Relaxed point defects in K2PdSe2 (Cmc21)

Each is one defect in a periodic cell, named by the atoms that it adds and removes. Nearby atoms may have rearranged, and its site needn't be the most stable one. Unless it was free, the lattice is the bulk crystal's, which may come from another functional.

One Pd vacancy (K20Pd9Se20, charge -2), relaxed in r2SCAN+rVV10:
49
Lattice="-9.4012 -5.9421 0 9.4012 -5.9421 0 0 0 12.2059" pbc="T T T"
Pd -5.517 -4.393 0.015
Pd 5.522 -4.392 0.017
Pd -1.824 -4.377 0.067
Pd 1.829 -4.377 0.067
Se -2.064 -9.342 1.424
Se 2.07 -9.339 1.421
K -7.594 -6.606 1.41
K 7.593 -6.609 1.412
Se -3.683 -3.42 1.4
Se 0.002 -3.367 1.421
Se 3.686 -3.418 1.401
K 0.001 -6.855 1.564
K -3.861 -6.737 1.643
K 3.865 -6.735 1.644
K 0.003 -9.77 3.993
K -1.857 -3.846 4.143
K 1.862 -3.847 4.143
K -5.609 -3.8 4.162
K 5.612 -3.799 4.164
Se -7.513 -6.549 4.713
Se 7.517 -6.548 4.714
Se -3.751 -6.471 4.836
Se 0.002 -6.538 4.786
Se 3.756 -6.472 4.837
Pd -5.641 -7.485 6.095
Pd -1.877 -7.479 6.127
Pd 1.88 -7.479 6.125
Pd 5.646 -7.485 6.096
Pd 0.002 -1.573 6.05
Se -3.759 -8.42 7.449
Se 3.762 -8.42 7.447
Se -1.871 -2.529 7.395
Se 1.877 -2.53 7.392
Se 0.002 -8.44 7.456
K -7.534 -5.123 7.608
K 7.541 -5.123 7.612
K 0.003 -5.139 7.725
K -3.832 -5.137 7.79
K 3.84 -5.137 7.79
K -5.529 -8.127 10.271
K 5.534 -8.13 10.271
K 0.005 -1.954 10.282
K -1.807 -8.199 10.46
K 1.816 -8.197 10.459
Se -7.146 -5.441 10.668
Se 7.149 -5.444 10.671
Se -3.627 -5.399 10.941
Se 3.633 -5.397 10.941
Se 0.003 -5.35 10.894

One Pd vacancy (K20Pd9Se20, charge -1, atomic moments summing to 0.7 μB), relaxed in r2SCAN+rVV10:
49
Lattice="-9.4012 -5.9421 0 9.4012 -5.9421 0 0 0 12.2059" pbc="T T T"
Pd -5.626 -4.389 0.016
Pd 5.631 -4.387 0.016
Pd -1.86 -4.381 0.052
Pd 1.866 -4.383 0.052
Se 2.037 -9.331 1.449
K -7.589 -6.651 1.437
K 7.589 -6.653 1.439
Se -3.733 -3.429 1.375
Se 0.003 -3.395 1.389
Se 3.737 -3.428 1.376
Se -2.033 -9.333 1.452
K 0 -6.803 1.587
K -3.852 -6.724 1.655
K 3.856 -6.723 1.655
K 0.002 -9.78 4.087
K -1.862 -3.855 4.148
K 1.866 -3.856 4.149
K -5.611 -3.817 4.21
K 5.614 -3.817 4.212
Se -7.508 -6.563 4.705
Se 7.514 -6.563 4.706
Se -3.744 -6.487 4.832
Se 0.002 -6.543 4.793
Se 3.75 -6.488 4.833
Pd 0.003 -1.573 6.045
Pd -5.639 -7.485 6.095
Pd -1.874 -7.478 6.136
Pd 1.878 -7.477 6.137
Pd 5.644 -7.486 6.097
Se -1.87 -2.514 7.396
Se 1.876 -2.516 7.395
Se -3.76 -8.412 7.459
Se 0.002 -8.434 7.472
Se 3.764 -8.412 7.46
K -7.53 -5.116 7.581
K 7.536 -5.116 7.583
K 0.003 -5.128 7.709
K -3.808 -5.125 7.766
K 3.815 -5.125 7.766
K -5.548 -8.131 10.25
K 5.553 -8.133 10.249
K 0.004 -2.017 10.248
K -1.825 -8.144 10.404
K 1.831 -8.143 10.402
Se -7.194 -5.444 10.671
Se 7.198 -5.445 10.673
Se -3.699 -5.386 10.947
Se 3.705 -5.385 10.946
Se 0.002 -5.345 10.898

One interstitial Se atom (K20Pd10Se21, charge -2), loosely relaxed in r2SCAN+rVV10:
51
Lattice="-9.4012 -5.9421 0 9.4012 -5.9421 0 0 0 12.2059" pbc="T T T"
Pd -0.007 -10.333 0.013
Pd -5.654 -4.394 0.004
Se -1.874 -9.353 1.328
Se 1.873 -9.377 1.322
Se -3.785 -3.419 1.316
Se -0.016 -3.351 1.276
Se 3.75 -3.349 1.282
K 0.098 -6.714 1.505
K 3.639 -6.711 1.505
K -7.544 -6.685 1.632
K -3.645 -6.687 1.707
K 7.354 -6.678 1.727
K -3.604 -9.555 4.118
K 1.864 -3.658 4.07
K -2.05 -3.603 4.101
K 0.087 -9.582 4.321
K -5.724 -3.648 4.312
Se -0.823 -6.453 4.437
Se 4.631 -6.49 4.404
Se 1.866 -6.722 4.521
Se -7.505 -6.464 4.824
Se -3.972 -6.416 4.855
Se 7.774 -6.412 4.866
Pd -5.71 -7.485 6.214
Pd -2.143 -7.513 6.155
Pd 5.942 -7.514 6.153
Pd 0.104 -1.54 6.222
Pd 1.898 -7.948 6.684
K 3.693 -5.283 7.347
K 0.103 -5.276 7.387
Se -3.906 -8.483 7.589
Se -0.321 -8.484 7.572
Se 4.111 -8.486 7.567
Se 1.9 -2.587 7.565
Se -1.701 -2.533 7.602
K -7.496 -5.075 7.709
K -3.578 -5.153 7.771
K 7.382 -5.158 7.788
K 1.885 -8.025 10.123
K -5.672 -8.001 10.284
K -1.928 -8.038 10.337
K 5.689 -8.037 10.339
K 0.035 -2.059 10.293
Se -0.007 -5.297 10.805
Se 3.755 -5.29 10.805
Se -3.767 -5.39 10.936
Se -7.534 -5.335 10.888
Se 7.507 -5.389 10.953
Pd 1.872 -4.314 12.141
Pd -1.885 -4.366 12.189
Pd 5.626 -4.357 12.196

One interstitial Se atom (K20Pd10Se21, charge -1, atomic moments summing to 0.8 μB), loosely relaxed in r2SCAN+rVV10:
51
Lattice="-9.4012 -5.9421 0 9.4012 -5.9421 0 0 0 12.2059" pbc="T T T"
Pd -0.004 -10.312 0.02
Pd -5.654 -4.371 0.015
Se -1.882 -9.352 1.324
Se -3.774 -3.413 1.318
Se -0.006 -3.386 1.281
Se 3.745 -3.384 1.285
Se 1.874 -9.369 1.352
K 0.064 -6.724 1.49
K 3.674 -6.72 1.496
K -7.541 -6.706 1.614
K -3.682 -6.696 1.665
K 7.407 -6.692 1.678
K -3.619 -9.555 4.095
K 1.872 -3.688 4.084
K -2.022 -3.612 4.084
K 0.063 -9.626 4.263
K -5.694 -3.688 4.257
Se 4.566 -6.467 4.453
Se -0.769 -6.45 4.464
Se 1.892 -6.78 4.742
Se -7.509 -6.466 4.799
Se -3.964 -6.41 4.83
Se 7.754 -6.411 4.835
Pd -2.158 -7.49 6.122
Pd 5.949 -7.493 6.124
Pd -5.711 -7.477 6.182
Pd 0.097 -1.535 6.187
Pd 1.891 -8.021 6.829
K 0.081 -5.237 7.433
K 3.712 -5.241 7.419
Se -0.368 -8.466 7.528
Se 4.151 -8.472 7.521
Se 1.895 -2.57 7.528
Se -3.915 -8.462 7.569
Se -1.698 -2.518 7.577
K -7.499 -5.153 7.722
K -3.571 -5.155 7.76
K 7.373 -5.156 7.766
K 1.877 -8.003 10.248
K -5.678 -7.998 10.29
K -1.947 -8.014 10.34
K 5.704 -8.013 10.34
K 0.038 -2.055 10.297
Se -0.016 -5.296 10.794
Se 3.763 -5.294 10.797
Se -3.785 -5.351 10.919
Se 7.526 -5.351 10.928
Se -7.531 -5.312 10.895
Pd 1.872 -4.338 12.136
Pd -1.887 -4.364 12.182
Pd 5.63 -4.358 12.188

One interstitial K atom (K21Pd10Se20, charge +1), relaxed in r2SCAN+rVV10:
51
Lattice="-9.4012 -5.9421 0 9.4012 -5.9421 0 0 0 12.2059" pbc="T T T"
Pd -0.008 -10.285 0.071
Pd -5.63 -4.344 0.07
K -0.582 -6.925 1.267
K 4.343 -6.928 1.263
Se 0.055 -3.58 1.339
Se 3.71 -3.581 1.338
Se 1.882 -9.237 1.374
Se -1.971 -9.603 1.465
Se -3.668 -3.662 1.467
K -3.937 -6.895 1.606
K 7.697 -6.895 1.605
K -7.522 -6.754 1.6
K 1.882 -6.08 2.548
K -0.013 -9.776 4.187
K -1.89 -3.852 4.234
K 5.655 -3.853 4.234
K -5.624 -3.834 4.188
K 1.883 -3.605 4.431
Se -0.084 -6.526 4.747
Se 3.85 -6.526 4.745
Se -3.776 -6.532 4.786
Se 7.543 -6.531 4.785
Se -7.519 -6.417 4.824
Pd 1.883 -7.443 6.036
Pd -1.905 -7.468 6.127
Pd 5.672 -7.466 6.126
Pd -5.647 -7.419 6.149
Pd 0.011 -1.478 6.148
Se 0.024 -8.368 7.418
Se 3.742 -8.368 7.417
Se -3.777 -8.391 7.463
Se -1.859 -2.449 7.463
Se 1.883 -2.387 7.524
K 0.026 -5.056 7.618
K 3.742 -5.057 7.618
K -3.764 -5.066 7.69
K 7.535 -5.065 7.689
K -7.518 -5.037 7.735
K -1.904 -8.039 10.159
K 1.883 -7.953 10.244
K 5.669 -8.038 10.157
K -5.662 -7.985 10.271
K 0.025 -2.042 10.27
Se -0.027 -5.31 10.757
Se 3.79 -5.31 10.756
Se -3.797 -5.346 10.922
Se 7.561 -5.347 10.921
Se -7.52 -5.232 10.934
Pd 1.882 -4.422 12.089
Pd -1.872 -4.41 12.176
Pd 5.636 -4.412 12.174

One interstitial Pd atom (K20Pd11Se20, charge +2), relaxed in r2SCAN+rVV10:
51
Lattice="-9.4012 -5.9421 0 9.4012 -5.9421 0 0 0 12.2059" pbc="T T T"
Pd 1.876 -4.22 0.116
Pd 5.644 -4.219 0.117
Se 1.903 -9.385 1.288
Se -3.782 -3.441 1.284
Se -1.823 -9.362 1.415
K -7.678 -6.702 1.39
K -3.611 -6.701 1.389
Se -0.058 -3.422 1.417
K 0.058 -6.755 1.573
K 3.757 -6.767 1.568
K 7.46 -6.756 1.572
Se 3.76 -3.426 1.556
Pd -5.64 -7.866 3.504
K -5.638 -3.957 4.045
K 0.045 -9.879 4.104
K -1.921 -3.936 4.107
K 1.727 -4.152 4.284
K 5.799 -4.152 4.273
Se -7.543 -6.732 4.699
Se -3.731 -6.737 4.699
Se -0.056 -6.699 4.773
Se 3.764 -6.678 4.781
Se 7.585 -6.696 4.773
Pd -1.898 -7.623 6.116
Pd 1.87 -7.555 6.126
Pd 5.658 -7.554 6.124
Pd -5.638 -7.543 6.139
Pd 0.026 -1.681 6.114
Se -3.785 -8.426 7.521
Se -0.015 -8.415 7.5
Se 3.765 -8.439 7.467
Se -1.859 -2.472 7.498
Se 1.91 -2.483 7.522
K -7.538 -5.086 7.603
K -3.73 -5.087 7.602
K 3.765 -5.153 7.738
K -0.004 -5.125 7.696
K 7.536 -5.125 7.696
K -5.64 -7.89 10.282
K -1.837 -7.926 10.284
K 1.918 -7.933 10.272
K 5.607 -7.933 10.27
K -0.041 -1.983 10.284
Se -7.561 -5.229 10.772
Se -3.721 -5.23 10.769
Se 0.084 -5.218 10.935
Se 7.436 -5.22 10.936
Se 3.76 -5.147 10.979
Pd -5.64 -4.356 12.124
Pd -0.011 -10.265 12.182
Pd -1.869 -4.323 12.181

One interstitial Pd atom (K20Pd11Se20, charge +1, atomic moments summing to 0.8 μB), relaxed in r2SCAN+rVV10:
51
Lattice="-9.4012 -5.9421 0 9.4012 -5.9421 0 0 0 12.2059" pbc="T T T"
Pd 1.877 -4.255 0.094
Pd 5.644 -4.257 0.094
Se 1.899 -9.379 1.308
Se -3.779 -3.436 1.306
Se -1.836 -9.376 1.416
K -7.682 -6.706 1.406
K -3.604 -6.704 1.404
Se -0.044 -3.435 1.416
Se 3.761 -3.419 1.522
K 0.042 -6.756 1.564
K 3.759 -6.754 1.569
K 7.475 -6.757 1.564
Pd -5.64 -7.851 3.47
K 0.039 -9.867 4.13
K -5.639 -3.931 4.073
K -1.916 -3.924 4.13
K 1.736 -4.102 4.288
K 5.789 -4.104 4.282
Se -7.525 -6.673 4.729
Se -3.75 -6.674 4.728
Se -0.048 -6.674 4.772
Se 7.578 -6.673 4.774
Se 3.764 -6.646 4.78
Pd -1.895 -7.605 6.118
Pd 1.873 -7.556 6.117
Pd 5.655 -7.555 6.117
Pd 0.023 -1.663 6.121
Pd -5.637 -7.535 6.155
Se -3.773 -8.448 7.516
Se -0.009 -8.443 7.488
Se 3.764 -8.448 7.462
Se -1.865 -2.5 7.489
Se 1.9 -2.506 7.517
K -7.534 -5.106 7.616
K -3.736 -5.107 7.615
K 3.766 -5.155 7.717
K -0.005 -5.141 7.691
K 7.535 -5.142 7.692
K -5.64 -7.919 10.278
K -1.847 -7.943 10.27
K 1.908 -7.941 10.267
K 5.616 -7.94 10.268
K -0.031 -2.002 10.269
Se -7.552 -5.236 10.785
Se -3.73 -5.235 10.785
Se 0.06 -5.233 10.913
Se 3.76 -5.182 10.95
Se 7.461 -5.233 10.913
Pd -5.641 -4.35 12.139
Pd -0.009 -10.262 12.188
Pd -1.871 -4.32 12.188

Se in place of one K atom (K19Pd10Se21, charge +1), relaxed in r2SCAN+rVV10:
50
Lattice="-9.4012 -5.9421 0 9.4012 -5.9421 0 0 0 12.2059" pbc="T T T"
Pd -1.865 -4.37 0.031
Pd 1.87 -4.367 0.031
Se -1.839 -9.513 1.318
Se 1.844 -9.514 1.317
Se -3.797 -3.46 1.346
Se 3.801 -3.458 1.347
K -3.453 -6.797 1.533
K 3.445 -6.795 1.534
Se 0.002 -3.825 1.539
K -7.452 -6.829 1.576
K 7.446 -6.827 1.574
Se -0.008 -6.239 2.373
K 0.002 -9.809 4.063
K -5.672 -3.899 4.081
K 5.676 -3.9 4.082
K -2.011 -3.838 4.231
K 2.014 -3.837 4.233
Se -3.833 -6.576 4.701
Se 3.838 -6.575 4.702
Se -7.544 -6.566 4.781
Se 7.549 -6.569 4.78
Se 0.001 -6.455 4.78
Pd -1.922 -7.467 5.966
Pd 1.926 -7.466 5.964
Pd -5.654 -7.497 6.104
Pd 5.659 -7.497 6.105
Pd 0.004 -1.577 6.132
Se 0.003 -8.335 7.334
Se -3.71 -8.372 7.397
Se 3.713 -8.37 7.398
Se -1.896 -2.493 7.469
Se 1.903 -2.492 7.47
K -7.56 -5.082 7.649
K -3.821 -5.08 7.635
K 3.831 -5.081 7.64
K 7.568 -5.082 7.648
K 0.005 -5.073 7.736
K 0.002 -2.057 10.177
K -5.57 -7.966 10.266
K 5.577 -7.967 10.267
K -1.82 -8.028 10.374
K 1.827 -8.029 10.375
Se -7.495 -5.397 10.84
Se 7.497 -5.394 10.838
Se -3.702 -5.247 10.842
Se 3.706 -5.245 10.844
Se 0.003 -5.312 10.903
Pd 0.001 -10.449 12.177
Pd -5.642 -4.426 12.187
Pd 5.645 -4.422 12.187

Se in place of one K atom (K19Pd10Se21, charge -1), relaxed in r2SCAN+rVV10:
50
Lattice="-9.4012 -5.9421 0 9.4012 -5.9421 0 0 0 12.2059" pbc="T T T"
Pd -1.882 -4.279 0.014
Pd 1.881 -4.279 0.017
Se -0.001 -3.154 1.199
Se -1.87 -9.499 1.268
Se 1.87 -9.498 1.266
Se -3.847 -3.415 1.339
Se 3.846 -3.414 1.34
K -7.363 -6.754 1.546
K 7.359 -6.755 1.546
K -3.295 -6.727 1.601
K 3.292 -6.727 1.603
Se 0.001 -6.527 2.764
K 0 -9.678 3.978
K -1.824 -3.874 3.963
K 1.824 -3.874 3.963
K -5.616 -3.916 4.114
K 5.616 -3.916 4.115
Se -7.521 -6.569 4.756
Se -3.738 -6.618 4.783
Se 3.741 -6.618 4.783
Se 7.523 -6.57 4.756
Se 0.001 -6.431 5.1
Pd -5.645 -7.525 6.109
Pd 5.646 -7.525 6.11
Pd 0.001 -1.585 6.088
Pd -1.89 -7.546 6.183
Pd 1.892 -7.545 6.183
Se -1.877 -2.5 7.443
Se 1.879 -2.499 7.443
Se -3.791 -8.467 7.485
Se 3.792 -8.464 7.488
Se 0.001 -8.395 7.586
K -7.538 -5.113 7.63
K 7.542 -5.114 7.631
K -3.752 -5.136 7.677
K 3.756 -5.136 7.679
K 0.003 -5.045 7.891
K -5.61 -8.025 10.328
K 5.61 -8.024 10.329
K 0 -2.029 10.265
K -1.832 -8.021 10.421
K 1.834 -8.021 10.42
Se -7.494 -5.37 10.79
Se 7.492 -5.371 10.792
Se -3.694 -5.354 10.868
Se 3.693 -5.352 10.87
Se 0 -5.299 11.016
Pd 0 -10.43 12.143
Pd -5.634 -4.449 12.164
Pd 5.632 -4.448 12.165

Se in place of one K atom (K19Pd10Se21, charge -3), relaxed in r2SCAN+rVV10:
50
Lattice="-9.4012 -5.9421 0 9.4012 -5.9421 0 0 0 12.2059" pbc="T T T"
Pd 1.869 -4.26 -0.001
Se -0.003 -3.046 1.121
Se -1.87 -9.485 1.248
Se 1.866 -9.485 1.247
Se -3.84 -3.415 1.354
Se 3.838 -3.416 1.356
K -7.314 -6.734 1.584
K -3.226 -6.708 1.646
K 3.224 -6.707 1.646
K 7.312 -6.733 1.585
Se 0.001 -6.307 2.565
K -0.004 -9.706 3.961
K -1.787 -3.916 4.004
K 1.786 -3.917 4.006
K -5.634 -3.844 4.185
K 5.631 -3.843 4.185
Se -7.547 -6.572 4.751
Se 7.549 -6.57 4.752
Se -3.811 -6.523 4.758
Se 3.813 -6.527 4.759
Se 0.002 -6.732 4.968
Pd -5.636 -7.514 6.144
Pd 5.641 -7.514 6.146
Pd 0 -1.581 6.103
Pd -2.028 -7.574 6.201
Pd 2.03 -7.574 6.203
Se -1.841 -2.508 7.473
Se 1.844 -2.51 7.47
Se -3.867 -8.501 7.643
Se 3.874 -8.501 7.643
Se 0.002 -8.395 7.552
K -7.522 -5.084 7.61
K 7.532 -5.085 7.614
K -3.697 -5.171 7.695
K 3.705 -5.171 7.693
K 0.004 -5.131 7.731
K 0.001 -2.015 10.208
K -5.639 -8.048 10.347
K 5.639 -8.047 10.349
K -1.816 -8.04 10.355
K 1.818 -8.039 10.354
Se -7.492 -5.388 10.794
Se 7.488 -5.39 10.796
Se -3.679 -5.4 10.899
Se 3.677 -5.397 10.898
Se -0.004 -5.24 10.928
Pd -0.002 -10.437 12.138
Pd -5.622 -4.46 12.17
Pd 5.62 -4.461 12.173
Pd -1.874 -4.261 12.204

Se in place of one K atom (K19Pd10Se21, charge -2, atomic moments summing to 0.8 μB), relaxed in r2SCAN+rVV10:
50
Lattice="-9.4012 -5.9421 0 9.4012 -5.9421 0 0 0 12.2059" pbc="T T T"
Pd -1.877 -4.264 0.004
Pd 1.873 -4.266 0.005
Se -0.002 -3.085 1.145
Se -1.87 -9.494 1.253
Se 1.868 -9.493 1.252
Se -3.845 -3.421 1.349
Se 3.841 -3.421 1.35
K -7.331 -6.746 1.565
K -3.245 -6.717 1.633
K 3.243 -6.716 1.634
K 7.327 -6.746 1.566
Se 0.001 -6.366 2.641
K -0.001 -9.661 3.959
K -1.802 -3.895 3.99
K 1.802 -3.896 3.991
K -5.622 -3.876 4.152
K 5.621 -3.875 4.152
Se -7.537 -6.566 4.755
Se -3.792 -6.569 4.775
Se 3.795 -6.572 4.776
Se 7.54 -6.565 4.755
Se 0.001 -6.613 5.022
Pd -5.654 -7.517 6.132
Pd 5.658 -7.517 6.132
Pd 0.001 -1.58 6.099
Pd -1.968 -7.579 6.191
Pd 1.969 -7.581 6.192
Se -1.855 -2.508 7.459
Se 1.858 -2.508 7.459
Se -3.852 -8.483 7.572
Se 3.857 -8.483 7.572
Se 0.001 -8.409 7.57
K -7.52 -5.094 7.622
K 7.53 -5.095 7.623
K -3.714 -5.163 7.695
K 3.722 -5.162 7.693
K 0.004 -5.105 7.794
K 0 -2.012 10.232
K -5.622 -8.042 10.342
K 5.622 -8.042 10.344
K -1.822 -8.029 10.38
K 1.823 -8.029 10.378
Se -7.488 -5.379 10.791
Se 7.485 -5.38 10.793
Se -3.688 -5.383 10.893
Se 3.684 -5.381 10.893
Se -0.002 -5.253 10.957
Pd -0.001 -10.436 12.135
Pd -5.629 -4.457 12.169
Pd 5.625 -4.457 12.171

K in place of one Se atom (K21Pd10Se19, charge +1), relaxed in r2SCAN+rVV10:
50
Lattice="-9.4012 -5.9421 0 9.4012 -5.9421 0 0 0 12.2059" pbc="T T T"
Pd -1.779 -4.302 0.214
Pd 1.786 -4.302 0.215
Se -1.897 -9.465 1.241
Se 1.902 -9.468 1.244
Se -3.824 -3.466 1.421
Se 3.83 -3.466 1.422
K 0.002 -6.815 1.483
Se 0.003 -3.4 1.509
K -7.456 -6.79 1.594
K -3.697 -6.789 1.6
K 3.7 -6.788 1.602
K 7.46 -6.789 1.595
K 0.003 -9.949 4.008
K -1.961 -3.886 4.101
K 1.967 -3.887 4.102
K -5.671 -3.906 4.214
K 5.676 -3.905 4.214
Se 0.005 -6.802 4.615
Se -7.526 -6.603 4.811
Se -3.765 -6.612 4.803
Se 3.773 -6.613 4.804
Se 7.532 -6.602 4.813
Pd -1.868 -7.489 6.15
Pd -5.644 -7.515 6.163
Pd 1.877 -7.489 6.153
Pd 5.652 -7.516 6.165
Pd 0.003 -1.567 6.178
K 0.002 -4.854 6.888
Se -3.751 -8.394 7.497
Se 3.759 -8.395 7.499
K -7.596 -5.042 7.644
K 7.605 -5.04 7.645
Se 1.881 -2.451 7.572
Se -1.874 -2.448 7.575
Se 0.003 -8.124 7.69
K -3.832 -5.1 7.717
K 3.843 -5.1 7.716
K 0.006 -5.314 9.887
K -2.074 -8.241 10.277
K 2.081 -8.24 10.278
K -5.616 -8.021 10.344
K 5.625 -8.021 10.345
K 0.004 -1.909 10.383
Se -7.451 -5.408 10.847
Se 7.456 -5.408 10.848
Se -3.516 -5.367 10.901
Se 3.521 -5.366 10.901
Pd 0.003 -10.399 12.132
Pd -5.544 -4.458 12.179
Pd 5.548 -4.458 12.179

K in place of one Se atom (K21Pd10Se19, charge +3), relaxed in r2SCAN+rVV10:
50
Lattice="-9.4012 -5.9421 0 9.4012 -5.9421 0 0 0 12.2059" pbc="T T T"
Pd 5.604 -4.463 0.001
Pd -1.864 -4.374 0.207
Pd 1.87 -4.375 0.207
Se -1.889 -9.467 1.267
Se 1.894 -9.468 1.268
Se 0.004 -3.353 1.293
Se -3.814 -3.551 1.398
Se 3.819 -3.551 1.399
K 0.002 -6.84 1.498
K -7.45 -6.789 1.608
K -3.755 -6.85 1.61
K 3.758 -6.85 1.609
K 7.455 -6.79 1.607
K 0.003 -10.008 4.033
K -1.938 -3.947 4.078
K 1.944 -3.947 4.08
K -5.691 -3.945 4.238
K 5.696 -3.944 4.236
Se 0.004 -6.853 4.608
Se -7.523 -6.674 4.816
Se 7.529 -6.674 4.815
Se -3.782 -6.645 4.796
Se 3.79 -6.646 4.795
Pd -5.644 -7.516 6.188
Pd -1.873 -7.478 6.154
Pd 1.881 -7.476 6.155
Pd 5.65 -7.517 6.189
Pd 0.003 -1.576 6.201
K 0 -4.83 6.835
Se -3.741 -8.299 7.546
Se 3.747 -8.3 7.547
K -7.589 -5.001 7.64
K 7.598 -4.999 7.64
Se -1.87 -2.415 7.614
Se 1.876 -2.421 7.61
Se 0.004 -8.069 7.705
K -3.836 -5.026 7.685
K 3.848 -5.027 7.684
K 0.007 -5.22 9.842
K -2.041 -8.229 10.29
K 2.049 -8.228 10.29
K -5.615 -7.989 10.326
K 5.623 -7.989 10.327
K 0.007 -1.835 10.324
Se -7.463 -5.389 10.865
Se 7.469 -5.391 10.865
Se -3.562 -5.333 10.914
Se 3.569 -5.33 10.913
Pd 0.003 -10.391 12.152
Pd -5.598 -4.46 12.203

K in place of one Se atom (K21Pd10Se19, charge -1), relaxed in r2SCAN+rVV10:
50
Lattice="-9.4012 -5.9421 0 9.4012 -5.9421 0 0 0 12.2059" pbc="T T T"
Pd -5.604 -4.456 0.021
Pd 5.608 -4.456 0.02
Pd -1.925 -4.375 0.073
Pd 1.931 -4.37 0.081
Se -1.873 -9.433 1.311
Se 1.876 -9.434 1.313
Se 0 -3.452 1.269
K 0.002 -6.754 1.453
Se -3.953 -3.387 1.506
Se 3.964 -3.388 1.512
K -7.465 -6.822 1.572
K 7.467 -6.819 1.574
K -3.651 -6.696 1.662
K 3.654 -6.698 1.659
K 0.002 -9.911 4.026
K 1.917 -3.851 3.986
K -1.914 -3.846 3.989
K -5.694 -3.84 4.245
K 5.696 -3.84 4.25
Se 0.004 -6.751 4.609
Se -7.505 -6.572 4.8
Se 3.764 -6.559 4.85
Se 7.513 -6.566 4.804
Se -3.761 -6.555 4.854
Pd -5.651 -7.487 6.186
Pd -1.84 -7.456 6.196
Pd 1.847 -7.457 6.195
Pd 5.657 -7.485 6.184
Pd 0.005 -1.555 6.169
K -0.002 -4.847 6.94
Se -3.763 -8.367 7.535
Se 3.77 -8.37 7.532
Se -1.883 -2.437 7.593
Se 1.89 -2.448 7.589
K -3.822 -5.084 7.744
K 3.837 -5.087 7.744
K -7.575 -5.034 7.666
K 7.588 -5.027 7.667
Se 0.004 -8.118 7.783
K 0.026 -5.321 10.013
K -2.107 -8.228 10.356
K 2.116 -8.232 10.354
K -5.66 -8.08 10.413
K 5.667 -8.078 10.412
K 0.005 -1.916 10.39
Se -7.454 -5.414 10.849
Se 7.459 -5.414 10.847
Se -3.698 -5.43 10.902
Se 3.7 -5.429 10.902
Pd 0.001 -10.377 12.162

K in place of one Se atom (K21Pd10Se19, charge +2, atomic moments summing to 0.7 μB), relaxed in r2SCAN+rVV10:
50
Lattice="-9.4012 -5.9421 0 9.4012 -5.9421 0 0 0 12.2059" pbc="T T T"
Pd -5.571 -4.444 0
Pd 5.578 -4.448 0
Pd -1.817 -4.343 0.169
Pd 1.824 -4.344 0.169
Se -1.901 -9.456 1.276
Se 1.905 -9.457 1.277
Se -3.786 -3.504 1.388
Se 3.793 -3.505 1.388
Se 0.004 -3.391 1.414
K 0.002 -6.828 1.496
K -7.475 -6.779 1.616
K -3.737 -6.818 1.607
K 3.74 -6.818 1.606
K 7.479 -6.778 1.617
K 0.002 -9.987 4.049
K -1.95 -3.911 4.1
K 1.957 -3.912 4.101
K -5.678 -3.934 4.24
K 5.683 -3.934 4.241
Se 0.005 -6.84 4.599
Se -7.526 -6.643 4.822
Se -3.778 -6.641 4.796
Se 3.785 -6.643 4.796
Se 7.532 -6.643 4.824
Pd -1.871 -7.488 6.149
Pd -5.645 -7.529 6.181
Pd 1.879 -7.487 6.152
Pd 5.65 -7.53 6.183
Pd 0.004 -1.58 6.199
K 0 -4.835 6.814
Se -3.741 -8.361 7.523
Se 3.747 -8.362 7.524
K -7.592 -5.028 7.648
K 7.601 -5.026 7.649
Se -1.871 -2.442 7.608
Se 1.877 -2.447 7.605
Se 0.003 -8.086 7.699
K -3.835 -5.073 7.686
K 3.845 -5.074 7.684
K 0.008 -5.219 9.798
K -2.053 -8.229 10.28
K 2.06 -8.228 10.281
K -5.616 -8.002 10.316
K 5.625 -8.003 10.317
K 0.006 -1.852 10.354
Se -7.456 -5.385 10.877
Se -3.555 -5.354 10.905
Se 3.561 -5.353 10.903
Se 7.463 -5.387 10.877
Pd 0.003 -10.379 12.162

K in place of one Pd atom (K21Pd9Se20, charge -1), loosely relaxed in r2SCAN+rVV10:
50
Lattice="-9.4012 -5.9421 0 9.4012 -5.9421 0 0 0 12.2059" pbc="T T T"
Pd -5.505 -4.38 0.036
Pd 5.505 -4.379 0.038
Pd -1.823 -4.387 0.091
Pd 1.824 -4.389 0.093
Se -3.688 -3.449 1.432
Se 3.687 -3.447 1.432
Se 0 -3.339 1.417
Se -2.131 -9.356 1.545
Se 2.132 -9.351 1.541
K -7.465 -6.685 1.459
K 7.458 -6.688 1.461
K -0.005 -6.807 1.648
K -3.856 -6.742 1.681
K 3.853 -6.737 1.683
K 0.002 -9.784 4.072
K -1.848 -3.864 4.173
K 1.853 -3.865 4.173
K -5.577 -3.827 4.245
K 5.581 -3.826 4.247
Se -7.512 -6.569 4.707
Se 7.519 -6.568 4.709
Se 0.005 -6.555 4.844
Se -3.729 -6.49 4.862
Se 3.736 -6.491 4.864
Pd 0.004 -1.587 6.048
Pd -5.645 -7.49 6.096
Pd 5.652 -7.49 6.098
Pd -1.875 -7.484 6.181
Pd 1.882 -7.487 6.183
Se -1.87 -2.534 7.397
Se 1.879 -2.536 7.395
Se -3.784 -8.426 7.455
Se 0.002 -8.438 7.539
Se 3.791 -8.427 7.457
K -7.54 -5.126 7.557
K 7.55 -5.128 7.561
K 0.008 -5.125 7.738
K -3.867 -5.14 7.804
K 3.882 -5.141 7.805
K -2.053 -7.999 10.189
K 2.058 -8.001 10.195
K 0.005 -2.042 10.24
K -5.58 -8.182 10.259
K 5.584 -8.185 10.261
Se -7.025 -5.452 10.587
Se 7.022 -5.453 10.588
Se 0.001 -5.408 10.934
Se -3.641 -5.384 10.978
Se 3.642 -5.381 10.978
K -0.003 -9.954 11.698
